Relaxed structures from a DFT study of interstitial H near the interface of Al2O3 on GaN(0001)

They can include metastable forms and reference structures, such as a clean host or a free molecule. Learned potentials proposed many of the starting structures, and made any amorphous part.

A periodic cell (Al52Ga75H5N75O79, charge -1), relaxed in r2SCAN:
286
Lattice="11.4785 0 0 -0.4415 11.47 0 -0.3313 -0.3754 23.6772" pbc="T T T"
N 10.986 4.774 0.035
N 7.893 5.49 0.047
N 0.817 10.074 0.045
N 8.769 2.445 0.114
N 2.565 3.995 0.067
N 6.565 0.162 0.23
N 0.364 1.674 0.179
N 4.777 6.259 0.189
N 1.71 7.055 0.247
N 6.988 8.538 0.151
N 3.925 9.352 0.193
N 10.072 7.818 0.292
N 9.175 10.867 0.291
Ga 5.189 1.478 0.671
Ga 2.182 2.191 0.685
Ga 10.509 3.018 0.73
Ga 7.388 3.731 0.667
Ga 2.568 10.621 0.737
Ga 8.327 0.723 0.843
Ga 4.334 4.463 0.753
Ga 1.235 5.228 0.755
Ga 9.623 5.975 0.768
Ga 6.588 6.736 0.776
Ga 3.502 7.562 0.819
Ga 0.366 8.343 0.831
Ga 5.693 9.816 0.817
Ga 10.987 11.329 0.788
Ga 8.708 9.061 0.882
N 5.199 1.441 2.66
N 2.126 2.2 2.66
N 10.519 2.974 2.697
N 7.408 3.725 2.67
N 4.321 4.487 2.714
N 1.239 5.259 2.715
N 9.633 6.006 2.734
N 6.546 6.783 2.734
N 2.554 10.623 2.702
N 10.968 11.374 2.731
N 8.302 0.689 2.772
N 3.45 7.559 2.756
N 0.369 8.327 2.766
N 8.737 9.084 2.804
N 5.662 9.852 2.756
Ga 3.443 0.938 3.333
Ga 0.365 1.7 3.341
Ga 5.653 3.214 3.329
Ga 2.557 3.976 3.345
Ga 7.859 5.495 3.347
Ga 6.52 0.184 3.357
Ga 8.745 2.486 3.353
Ga 10.959 4.745 3.372
Ga 4.777 6.269 3.354
Ga 1.683 7.034 3.381
Ga 10.071 7.793 3.376
Ga 6.969 8.564 3.399
Ga 3.88 9.356 3.362
Ga 0.808 10.112 3.392
Ga 9.193 10.88 3.385
N 6.517 0.186 5.306
N 3.424 0.941 5.293
N 0.348 1.698 5.302
N 8.743 2.476 5.313
N 5.642 3.226 5.289
N 2.54 3.986 5.307
N 10.945 4.75 5.331
N 7.849 5.518 5.302
N 4.761 6.288 5.307
N 1.665 7.04 5.332
N 10.062 7.807 5.326
N 6.967 8.587 5.339
N 3.865 9.358 5.312
N 0.785 10.11 5.336
N 9.188 10.882 5.332
Ga 8.29 0.685 5.942
Ga 5.184 1.451 5.944
Ga 7.404 3.74 5.943
Ga 4.311 4.5 5.925
Ga 6.529 6.794 5.946
Ga 3.434 7.567 5.94
Ga 5.634 9.871 5.942
Ga 11.391 -0.076 5.98
Ga 2.102 2.205 5.964
Ga 10.51 2.964 5.971
Ga 1.226 5.259 5.981
Ga 9.609 6.025 5.953
Ga 0.343 8.323 5.969
Ga 8.746 9.094 5.962
Ga 2.545 10.635 5.966
N -0.085 -0.076 7.935
N 8.284 0.677 7.888
N 5.16 1.457 7.89
N 2.083 2.21 7.923
N 10.506 2.958 7.934
N 7.392 3.748 7.892
N 4.296 4.515 7.87
N 9.587 6.031 7.901
N 6.524 6.819 7.891
N 3.421 7.578 7.887
N 0.331 8.324 7.918
N 8.753 9.102 7.91
N 5.622 9.886 7.881
N 2.523 10.642 7.913
N 1.208 5.265 7.954
Ga 6.505 0.203 8.529
Ga 8.714 2.459 8.522
Ga 5.615 3.24 8.512
Ga 4.754 6.3 8.496
Ga 1.665 7.072 8.549
Ga 6.963 8.626 8.504
Ga 3.856 9.373 8.522
Ga 3.403 0.948 8.588
Ga 0.345 1.683 8.636
Ga 2.558 3.977 8.555
Ga 10.885 4.763 8.56
Ga 7.824 5.534 8.556
Ga 10.05 7.798 8.57
Ga 0.774 10.097 8.592
Ga 9.184 10.895 8.562
N 8.694 2.467 10.45
N 5.59 3.259 10.442
N 4.753 6.318 10.425
N 6.966 8.685 10.431
N 6.486 0.247 10.46
N 3.366 0.957 10.541
N 2.569 3.979 10.521
N 10.84 4.774 10.525
N 7.776 5.545 10.515
N 1.672 7.064 10.52
N 10.041 7.775 10.52
N 3.838 9.388 10.452
N 0.77 10.048 10.545
N 9.201 10.914 10.505
N 0.333 1.667 10.641
Ga 1.197 5.253 10.949
Ga 5.15 1.493 11.137
Ga 10.426 2.953 11.087
Ga 7.351 3.73 11.063
Ga 4.342 4.56 11.107
Ga 6.483 6.897 11.074
Ga 3.461 7.608 11.066
Ga 8.75 9.138 11.068
Ga 5.608 9.943 11.072
Ga 8.257 0.685 11.165
Ga 0.313 8.274 11.216
Ga 2.516 10.623 11.172
Ga -0.09 -0.172 11.293
Ga 2.1 2.234 11.304
Ga 9.492 6.05 11.271
H 8.292 0.637 12.7
O 1.084 5.138 12.771
O 6.503 7.482 12.819
O 4.901 1.692 12.948
O 7.24 3.354 12.868
O 3.825 7.536 12.867
O 9.032 9.028 12.898
O 5.264 10.093 12.867
O 10.29 3.094 12.989
O 4.665 4.699 12.99
O 2.496 10.834 13.015
O 8.917 6.209 13.098
O 0.209 7.956 13.117
O -0.287 10.764 13.094
O 1.757 2.534 13.169
Al 8.07 7.756 13.638
Al 0.364 3.742 13.657
Al 5.481 3.171 13.797
Al 5.204 8.498 13.803
Al 8.663 2.942 13.872
Al 4.003 6.112 13.907
Al 0.832 6.487 13.887
Al 4.089 11.142 13.922
Al 10.532 9.244 14.048
Al 1.156 11.127 14.269
O -0.418 5.494 14.668
O 2.402 6.23 14.747
O 8.714 1.381 14.77
Al 2.471 2.362 14.867
Al 9.281 5.817 14.887
O 6.946 8.676 14.863
O 4.165 9.515 14.941
O 5.047 6.933 15.038
O 5.618 0.464 15.078
O 3.152 0.622 15.103
O 3.994 3.396 15.085
O 8.974 4.068 15.147
O 9.569 7.708 15.09
O 0.506 0.873 15.156
O 6.648 2.978 15.22
O 0.703 9.658 15.23
O 9.48 10.295 15.208
O 0.807 3.498 15.338
Al 10.216 0.545 15.357
Al 7.097 1.171 15.624
O 7.489 5.959 15.655
Al 8.024 9.624 15.95
Al 6.483 7.354 16.106
Al 7.468 4.229 16.285
Al -0.12 4.858 16.397
Al 4.589 0.831 16.543
H 2.182 2.163 16.472
Al 2.387 6.441 16.517
Al 4.031 9.159 16.616
O 7.321 11.078 16.57
Al 0.614 2.025 16.739
Al 4.347 3.869 16.778
O 10.38 1.349 16.911
O 9.756 5.771 16.919
O 0.753 6.255 16.935
O 2.534 8.196 16.858
Al 0.986 9.176 16.893
Al 9.639 7.552 17.031
O 7.987 8.258 17.1
O 6.242 1.444 17.233
O 5.307 8.074 17.331
O 5.932 4.488 17.366
O 3.278 5.193 17.399
O 10.799 8.86 17.433
O 3.949 2.283 17.481
O 4.001 10.736 17.475
O -0.118 3.509 17.613
O 8.512 3.771 17.756
Al 7.192 0.323 18.085
Al 9.596 2.437 18.068
O 1.563 9.918 18.484
O 1.364 1.584 18.559
Al 9.139 5.29 18.677
O 8.51 1.147 18.782
O 9.752 7.151 18.981
Al 5.082 7.672 19.041
Al 10.296 9.28 19.114
Al 3.394 2.329 19.158
Al 5.947 4.634 19.179
Al 1.525 -0.004 19.339
O 5.932 10.758 19.254
Al 0.431 3.233 19.386
O 2.234 3.731 19.401
Al 2.961 5.353 19.362
O 4.688 6.001 19.413
O 1.712 6.657 19.45
O 3.754 8.799 19.433
O 8.7 10.07 19.356
Al 4.12 10.627 19.359
O -0.625 10.986 19.366
O 3.43 0.554 19.648
O 10.483 2.177 19.611
O 10.714 4.862 19.622
Al 1.952 8.455 19.641
Al 9.861 0.472 19.712
O 4.917 3.274 19.747
O 7.583 5.184 19.697
Al -0.149 6.614 19.797
O 6.507 8.059 19.934
Al 7.133 9.646 19.863
O 0.136 8.487 20.068
O 1.603 -0.298 21.201
O 0.597 3.49 21.32
O 3.072 5.163 21.333
O 9.325 0.582 21.443
O 6.754 2.027 21.391
O 4.025 10.592 21.353
O 3.439 2.272 21.503
O 2.056 8.641 21.472
Al 5.306 2.946 21.581
O 8.959 3.83 21.588
O 5.852 4.784 21.578
Al 7.642 5.12 21.64
O 10.864 6.336 21.568
O 7.262 9.721 21.635
Al 3.215 0.43 21.684
Al 10.647 4.488 21.728
O 8.063 6.906 21.723
Al 2.278 3.643 21.846
O 4.855 7.629 21.759
O 10.055 9.239 21.754
Al 0.49 9.562 21.777
Al 8.381 2.108 21.897
Al 6.657 8.039 21.886
Al 4.511 5.889 22.006
Al 3.685 8.979 22.014
Al 9.675 7.499 22.141
Al 8.779 10.437 22.152
H 0.02 1.284 22.834
H 6.264 -0.235 22.885
H 1.371 6.715 22.904
N 3.126 0.508 23.651
N 5.284 2.861 23.654

A periodic cell (Al52Ga75H5N75O79, charge -1), relaxed in r2SCAN:
286
Lattice="11.4785 0 0 -0.4415 11.47 0 -0.3313 -0.3754 23.6772" pbc="T T T"
N 2.559 4.015 0.041
N 8.768 2.463 0.119
N 10.976 4.791 0.117
N 7.889 5.506 0.059
N 0.816 10.077 0.067
N 6.563 0.174 0.238
N 0.361 1.688 0.184
N 4.784 6.278 0.218
N 6.992 8.559 0.161
N 3.924 9.36 0.217
N 1.709 7.062 0.258
N 10.072 7.826 0.288
N 9.177 10.893 0.289
Ga 5.185 1.49 0.67
Ga 2.188 2.211 0.664
Ga 7.379 3.745 0.673
Ga 4.327 4.472 0.744
Ga 2.569 10.639 0.739
Ga 8.323 0.737 0.847
Ga 10.504 3.016 0.761
Ga 1.253 5.235 0.777
Ga 9.605 6.001 0.803
Ga 6.59 6.757 0.791
Ga 3.499 7.573 0.838
Ga 0.363 8.348 0.842
Ga 5.693 9.83 0.829
Ga 10.99 11.34 0.793
Ga 8.714 9.083 0.881
N 5.2 1.446 2.665
N 2.127 2.208 2.654
N 10.517 2.976 2.718
N 7.41 3.733 2.679
N 4.319 4.493 2.715
N 1.243 5.264 2.732
N 6.549 6.793 2.75
N 2.555 10.629 2.71
N 10.967 11.379 2.739
N 8.301 0.695 2.778
N 9.628 6.017 2.758
N 3.448 7.566 2.773
N 0.367 8.328 2.776
N 8.74 9.093 2.808
N 5.664 9.858 2.768
Ga 3.443 0.945 3.331
Ga 0.37 1.703 3.346
Ga 5.652 3.22 3.328
Ga 6.52 0.19 3.364
Ga 8.74 2.489 3.364
Ga 2.56 3.978 3.35
Ga 10.959 4.752 3.379
Ga 7.856 5.5 3.363
Ga 4.777 6.274 3.358
Ga 1.684 7.04 3.393
Ga 10.071 7.803 3.391
Ga 6.972 8.574 3.409
Ga 3.882 9.363 3.37
Ga 0.809 10.115 3.394
Ga 9.192 10.888 3.392
N 6.519 0.184 5.315
N 3.425 0.94 5.295
N 0.35 1.694 5.308
N 8.741 2.471 5.324
N 5.645 3.227 5.292
N 2.541 3.985 5.313
N 10.946 4.75 5.336
N 7.852 5.517 5.317
N 4.762 6.291 5.314
N 1.666 7.04 5.342
N 10.064 7.807 5.34
N 3.87 9.357 5.323
N 0.787 10.104 5.34
N 9.185 10.88 5.342
N 6.969 8.589 5.352
Ga 5.187 1.45 5.942
Ga 4.315 4.501 5.921
Ga 11.392 -0.084 5.979
Ga 8.288 0.682 5.957
Ga 2.104 2.203 5.965
Ga 10.509 2.963 5.97
Ga 7.406 3.738 5.951
Ga 1.225 5.26 5.984
Ga 9.613 6.023 5.965
Ga 6.531 6.795 5.953
Ga 3.434 7.567 5.95
Ga 0.346 8.319 5.981
Ga 8.748 9.09 5.973
Ga 5.636 9.872 5.958
Ga 2.547 10.631 5.963
N -0.085 -0.099 7.933
N 8.279 0.667 7.91
N 5.166 1.454 7.888
N 2.085 2.201 7.926
N 10.504 2.952 7.93
N 7.399 3.741 7.902
N 4.302 4.513 7.864
N 9.599 6.021 7.914
N 6.53 6.814 7.899
N 3.418 7.572 7.901
N 0.337 8.308 7.932
N 8.756 9.083 7.922
N 5.624 9.884 7.905
N 2.528 10.628 7.91
N 1.206 5.262 7.954
Ga 8.722 2.451 8.533
Ga 5.617 3.237 8.504
Ga 2.559 3.982 8.534
Ga 4.757 6.298 8.493
Ga 6.967 8.618 8.518
Ga 3.855 9.363 8.535
Ga 6.495 0.206 8.557
Ga 3.413 0.931 8.568
Ga 0.332 1.666 8.611
Ga 10.894 4.747 8.575
Ga 7.835 5.529 8.558
Ga 1.666 7.057 8.577
Ga 10.059 7.785 8.59
Ga 0.783 10.079 8.592
Ga 9.182 10.874 8.564
N 5.596 3.263 10.431
N 4.761 6.317 10.418
N 6.966 8.67 10.449
N 6.453 0.259 10.507
N 3.377 0.926 10.517
N 8.707 2.452 10.468
N 2.576 3.983 10.488
N 10.856 4.742 10.545
N 7.8 5.536 10.519
N 10.056 7.749 10.544
N 3.838 9.376 10.473
N 0.789 10.014 10.543
N 9.191 10.875 10.503
N 0.311 1.629 10.598
N 1.678 7.034 10.56
Ga 7.361 3.723 11.039
Ga 1.201 5.22 11.003
Ga 10.442 2.925 11.129
Ga 4.342 4.56 11.091
Ga 6.493 6.871 11.068
Ga 3.47 7.591 11.086
Ga 8.753 9.102 11.097
Ga 5.61 9.929 11.071
Ga 8.258 0.663 11.16
Ga 5.106 1.536 11.178
Ga 2.092 2.213 11.158
Ga 2.516 10.613 11.184
Ga 9.521 6.015 11.289
Ga 0.323 8.246 11.269
Ga -0.535 11.256 11.259
H 8.305 0.571 12.685
O 1.068 5.034 12.831
O 6.567 7.374 12.832
O 4.681 2.007 12.937
O 7.242 3.384 12.856
O 3.856 7.528 12.886
O 9.042 8.933 12.92
O 5.306 10.005 12.886
O 1.799 2.461 12.973
O 10.323 3.03 13.046
O 4.676 4.787 12.954
O -0.269 10.616 13.013
O 2.515 10.839 13.059
O 9.024 6.109 13.151
O 0.207 7.843 13.177
Al 8.124 7.641 13.675
Al 5.541 3.334 13.774
Al 0.464 3.571 13.751
Al 5.287 8.382 13.81
Al 8.647 2.919 13.87
Al 3.97 6.107 13.939
Al 0.791 6.358 13.96
Al 4.096 10.867 13.95
Al 10.54 9.185 14.069
Al 1.048 11.195 14.235
Al 2.847 2.396 14.429
O 8.523 1.313 14.666
O 0.215 0.908 14.832
O -0.306 5.196 14.846
O 2.38 6.239 14.782
O 6.952 8.604 14.853
O 5.402 0.505 15.003
Al 9.342 5.716 14.957
O 4.217 9.402 14.97
O 4.101 3.527 15.07
O 5.066 6.873 15.05
O 9.658 7.615 15.114
Al 10.019 0.51 15.242
O 2.937 0.756 15.168
O 6.628 2.978 15.202
O 8.939 3.998 15.18
O 0.656 9.742 15.242
O 9.392 10.242 15.185
O 1.355 3.148 15.272
Al 6.917 1.169 15.556
O 7.5 5.931 15.657
Al 7.935 9.628 15.948
Al 6.483 7.311 16.127
Al 7.419 4.207 16.292
Al 0.532 1.914 16.393
Al 4.369 0.876 16.546
Al 2.353 6.534 16.54
O 7.152 11.076 16.496
O 10.235 1.423 16.722
Al -0.157 4.967 16.674
Al 4.029 9.156 16.661
Al 4.239 3.913 16.816
O 2.494 8.281 16.846
O 9.719 5.781 16.937
Al 0.966 9.316 16.924
O 0.708 6.406 16.971
Al 9.649 7.588 17.056
O 7.979 8.26 17.082
H 1.324 0.747 17.205
O 6.057 1.45 17.185
O 5.308 8.064 17.339
O 3.641 2.344 17.45
O 5.878 4.473 17.367
O 3.252 5.303 17.407
O 10.782 8.927 17.448
O 3.942 10.748 17.445
O 0.047 3.406 17.471
O 8.478 3.792 17.754
Al 7.07 0.356 18.024
Al 9.527 2.417 17.977
O 1.551 9.949 18.551
O 8.454 1.115 18.681
Al 9.103 5.3 18.697
O 9.726 7.179 18.969
Al 5.097 7.696 19.061
Al 10.306 9.349 19.129
Al 5.917 4.634 19.18
O 5.91 10.762 19.222
Al 3.243 2.369 19.261
Al 1.511 0.049 19.397
O 1.483 1.776 19.397
Al 0.427 3.251 19.416
O 10.777 4.908 19.392
Al 2.963 5.475 19.386
O 4.705 6.032 19.425
O 1.699 6.736 19.441
O 3.751 8.807 19.418
O 8.7 10.102 19.373
Al 4.111 10.624 19.358
O -0.642 11.064 19.35
O 10.395 2.241 19.507
O 2.217 3.926 19.455
O 3.518 0.548 19.661
Al 9.82 0.522 19.676
O 4.889 3.281 19.728
O 7.559 5.191 19.706
Al 1.935 8.504 19.669
Al -0.161 6.63 19.762
O 6.519 8.101 19.942
Al 7.128 9.695 19.87
O 0.107 8.514 20.099
O 1.19 11.113 21.231
O 0.532 3.586 21.349
O 9.315 0.624 21.42
O 6.761 2.077 21.378
O 3.057 5.261 21.379
O 4.04 10.578 21.38
O 3.433 2.316 21.494
O 10.798 6.304 21.523
O 2.057 8.611 21.501
Al 5.287 2.963 21.561
O 8.971 3.87 21.599
O 5.837 4.798 21.59
Al 7.624 5.141 21.649
O 7.254 9.766 21.643
Al 3.225 0.44 21.651
O 8.042 6.926 21.729
Al 2.252 3.706 21.779
O 4.866 7.652 21.771
O 10.043 9.255 21.777
Al 0.495 9.548 21.805
Al 8.38 2.142 21.903
Al 10.629 4.511 21.89
Al 6.655 8.077 21.893
Al 4.518 5.918 22.04
Al 3.679 8.984 22.04
Al 9.659 7.513 22.132
Al 8.782 10.474 22.145
H 0.01 1.299 22.839
H 6.258 -0.236 22.893
H 1.395 6.72 22.915
N 3.128 0.523 23.642
N 5.284 2.871 23.659

A periodic cell (Al52Ga75H5N75O79, net moment 1 μB), relaxed in r2SCAN:
286
Lattice="11.4785 0 0 -0.4415 11.47 0 -0.3313 -0.3754 23.6772" pbc="T T T"
N 2.554 3.995 0.04
N 8.769 2.448 0.121
N 10.981 4.769 0.11
N 7.892 5.49 0.051
N 0.818 10.06 0.073
N 6.566 0.161 0.239
N 0.363 1.671 0.188
N 4.781 6.261 0.206
N 6.991 8.546 0.156
N 3.927 9.347 0.219
N 1.709 7.047 0.258
N 10.073 7.812 0.291
N 9.18 10.878 0.282
Ga 5.194 1.476 0.687
Ga 2.184 2.193 0.682
Ga 7.382 3.732 0.677
Ga 4.326 4.46 0.747
Ga 10.504 2.998 0.769
Ga 1.252 5.223 0.785
Ga 9.608 5.985 0.803
Ga 6.589 6.744 0.787
Ga 3.5 7.558 0.841
Ga 5.696 9.817 0.835
Ga 2.571 10.62 0.755
Ga 10.988 11.325 0.802
Ga 8.326 0.721 0.852
Ga 0.363 8.33 0.852
Ga 8.713 9.07 0.883
N 5.201 1.438 2.669
N 2.126 2.197 2.66
N 10.516 2.965 2.72
N 7.407 3.723 2.675
N 4.318 4.482 2.711
N 1.242 5.254 2.733
N 6.547 6.783 2.743
N 2.555 10.619 2.715
N 10.966 11.367 2.742
N 8.302 0.685 2.778
N 9.627 6.006 2.754
N 3.448 7.555 2.772
N 0.366 8.318 2.78
N 8.738 9.083 2.807
N 5.664 9.849 2.77
Ga 3.443 0.935 3.339
Ga 5.651 3.212 3.333
Ga 6.521 0.179 3.37
Ga 0.368 1.692 3.352
Ga 8.738 2.478 3.367
Ga 2.559 3.969 3.355
Ga 10.957 4.742 3.382
Ga 7.855 5.491 3.362
Ga 4.776 6.265 3.359
Ga 1.684 7.031 3.397
Ga 10.068 7.793 3.392
Ga 6.971 8.564 3.411
Ga 3.883 9.352 3.376
Ga 0.808 10.104 3.4
Ga 9.19 10.877 3.397
N 6.516 0.178 5.317
N 3.424 0.934 5.298
N 0.347 1.689 5.31
N 8.736 2.466 5.324
N 5.642 3.221 5.292
N 2.539 3.979 5.314
N 10.943 4.745 5.336
N 7.848 5.511 5.314
N 4.76 6.285 5.312
N 1.665 7.036 5.342
N 10.061 7.802 5.34
N 3.869 9.352 5.325
N 0.785 10.099 5.341
N 9.181 10.875 5.344
N 6.966 8.584 5.352
Ga 5.185 1.446 5.945
Ga 4.314 4.496 5.922
Ga 11.389 -0.09 5.98
Ga 8.284 0.677 5.96
Ga 2.102 2.197 5.966
Ga 10.505 2.959 5.968
Ga 7.402 3.734 5.952
Ga 1.222 5.256 5.982
Ga 9.61 6.019 5.963
Ga 6.529 6.79 5.952
Ga 3.433 7.562 5.95
Ga 0.343 8.315 5.982
Ga 8.745 9.085 5.974
Ga 5.634 9.868 5.962
Ga 2.545 10.625 5.966
N -0.09 -0.102 7.932
N 8.273 0.666 7.914
N 5.162 1.454 7.891
N 2.081 2.2 7.926
N 10.497 2.952 7.927
N 7.393 3.74 7.903
N 4.3 4.513 7.864
N 9.593 6.021 7.911
N 6.527 6.813 7.897
N 3.416 7.574 7.9
N 0.333 8.311 7.933
N 8.752 9.085 7.922
N 5.62 9.886 7.91
N 2.523 10.627 7.912
N 1.201 5.263 7.951
Ga 8.715 2.451 8.53
Ga 5.611 3.236 8.508
Ga 2.556 3.984 8.524
Ga 4.754 6.299 8.49
Ga 6.964 8.617 8.513
Ga 3.851 9.364 8.537
Ga 6.489 0.208 8.563
Ga 3.41 0.929 8.565
Ga 0.324 1.665 8.6
Ga 10.889 4.748 8.565
Ga 7.83 5.529 8.553
Ga 1.663 7.061 8.569
Ga 10.055 7.786 8.585
Ga 0.779 10.082 8.595
Ga 9.178 10.875 8.564
N 5.587 3.263 10.439
N 4.757 6.323 10.415
N 6.965 8.672 10.445
N 6.441 0.268 10.52
N 3.372 0.927 10.518
N 8.697 2.455 10.466
N 2.571 3.99 10.478
N 10.851 4.746 10.537
N 7.794 5.537 10.516
N 10.052 7.754 10.541
N 3.833 9.382 10.479
N 9.188 10.883 10.506
N 0.299 1.632 10.585
N 1.675 7.044 10.552
N 0.785 10.023 10.553
Ga 7.354 3.726 11.035
Ga 1.197 5.232 10.977
Ga 2.08 2.216 11.123
Ga 10.434 2.93 11.108
Ga 4.334 4.568 11.084
Ga 6.49 6.873 11.061
Ga 3.467 7.595 11.084
Ga 8.751 9.11 11.086
Ga 5.61 9.929 11.06
Ga 8.253 0.669 11.162
Ga 5.086 1.545 11.19
Ga 2.512 10.618 11.194
Ga 9.515 6.02 11.275
Ga 0.319 8.252 11.257
Ga -0.539 11.266 11.264
H 8.306 0.583 12.688
O 1.072 5.069 12.81
O 6.565 7.374 12.827
O 1.789 2.452 12.936
O 7.236 3.383 12.857
O 4.678 4.801 12.947
O 3.852 7.534 12.887
O 9.042 8.96 12.915
O 5.325 9.991 12.882
O 4.618 2.05 12.961
O 10.328 3.044 13.035
O -0.261 10.652 13.035
O 9.015 6.13 13.139
O 2.535 10.858 13.083
O 0.206 7.875 13.174
Al 0.485 3.592 13.674
Al 8.123 7.664 13.657
Al 5.544 3.361 13.772
Al 5.293 8.368 13.803
Al 8.655 2.932 13.862
Al 3.967 6.11 13.934
Al 0.796 6.389 13.944
Al 4.13 10.835 13.938
Al 10.539 9.207 14.056
Al 1.069 11.201 14.259
Al 2.897 2.401 14.354
O 8.531 1.329 14.668
O -0.325 5.27 14.836
O 2.38 6.243 14.779
O 6.951 8.606 14.848
O 0.241 0.914 14.879
Al 9.325 5.739 14.932
O 5.396 0.51 14.984
O 4.238 9.396 14.977
O 4.102 3.551 15.068
O 5.064 6.868 15.053
O 9.632 7.641 15.11
Al 10.026 0.526 15.249
O 2.906 0.803 15.221
O 6.623 2.987 15.204
O 1.368 3.226 15.187
O 8.939 4.018 15.172
O 9.402 10.261 15.192
O 0.673 9.744 15.265
Al 6.918 1.176 15.542
O 7.498 5.939 15.665
Al 7.938 9.633 15.932
Al 6.48 7.317 16.124
Al 0.495 2.085 16.282
Al 7.416 4.218 16.285
Al 4.376 0.876 16.526
Al 2.371 6.531 16.533
O 7.156 11.081 16.481
Al -0.165 5.073 16.644
O 10.245 1.51 16.696
Al 4.049 9.16 16.668
Al 4.245 3.916 16.806
O 0.706 6.511 16.948
O 2.534 8.267 16.859
Al 0.964 9.219 16.919
O 9.705 5.819 16.956
Al 9.628 7.618 17.041
O 7.966 8.282 17.088
O 6.066 1.445 17.174
O 5.312 8.057 17.347
O 0.084 3.528 17.435
O 5.873 4.476 17.374
O 3.215 5.27 17.422
O 3.684 2.339 17.462
O 10.767 8.935 17.457
O 3.947 10.756 17.452
O 8.47 3.808 17.755
H 1.364 1.515 17.918
Al 7.069 0.341 18.013
Al 9.475 2.412 17.977
O 1.558 9.916 18.541
O 8.457 1.102 18.677
Al 9.092 5.322 18.694
O 1.47 1.655 19.029
O 9.726 7.211 19
Al 5.096 7.673 19.065
Al 5.928 4.631 19.187
Al 10.287 9.299 19.153
O 5.911 10.757 19.222
Al 3.35 2.349 19.259
Al 0.39 3.323 19.348
O 10.438 2.222 19.449
O 10.766 4.919 19.394
Al 2.954 5.412 19.389
O 4.691 6.006 19.424
O 3.755 8.792 19.422
O 8.701 10.107 19.366
Al 4.117 10.608 19.366
O -0.623 11.028 19.378
Al 1.542 -0.076 19.485
O 2.217 3.824 19.453
O 1.695 6.685 19.455
O 3.481 0.52 19.68
Al 9.831 0.499 19.664
O 4.917 3.258 19.741
O 7.563 5.195 19.709
Al 1.952 8.457 19.673
Al -0.166 6.631 19.786
O 6.52 8.088 19.939
Al 7.13 9.682 19.864
O 0.131 8.497 20.105
O 0.529 3.537 21.303
O 1.186 11.124 21.276
O 9.334 0.619 21.408
O 6.767 2.05 21.377
O 3.061 5.208 21.358
O 4.046 10.565 21.383
O 3.403 2.281 21.459
O 10.803 6.282 21.534
O 2.068 8.611 21.499
Al 5.31 2.953 21.588
O 8.976 3.847 21.586
O 5.842 4.782 21.582
O 7.261 9.754 21.635
Al 3.247 0.417 21.709
Al 7.631 5.129 21.659
O 8.045 6.914 21.728
Al 2.242 3.674 21.799
O 4.865 7.632 21.761
O 10.047 9.238 21.762
Al 0.496 9.521 21.829
Al 8.382 2.123 21.912
Al 10.634 4.481 21.892
Al 6.658 8.065 21.893
Al 4.514 5.897 22.03
Al 3.69 8.967 22.05
Al 9.66 7.494 22.14
Al 8.788 10.465 22.14
H 0.006 1.281 22.844
H 6.262 -0.246 22.895
H 1.39 6.704 22.915
N 5.28 2.856 23.647
N 3.135 0.509 23.66
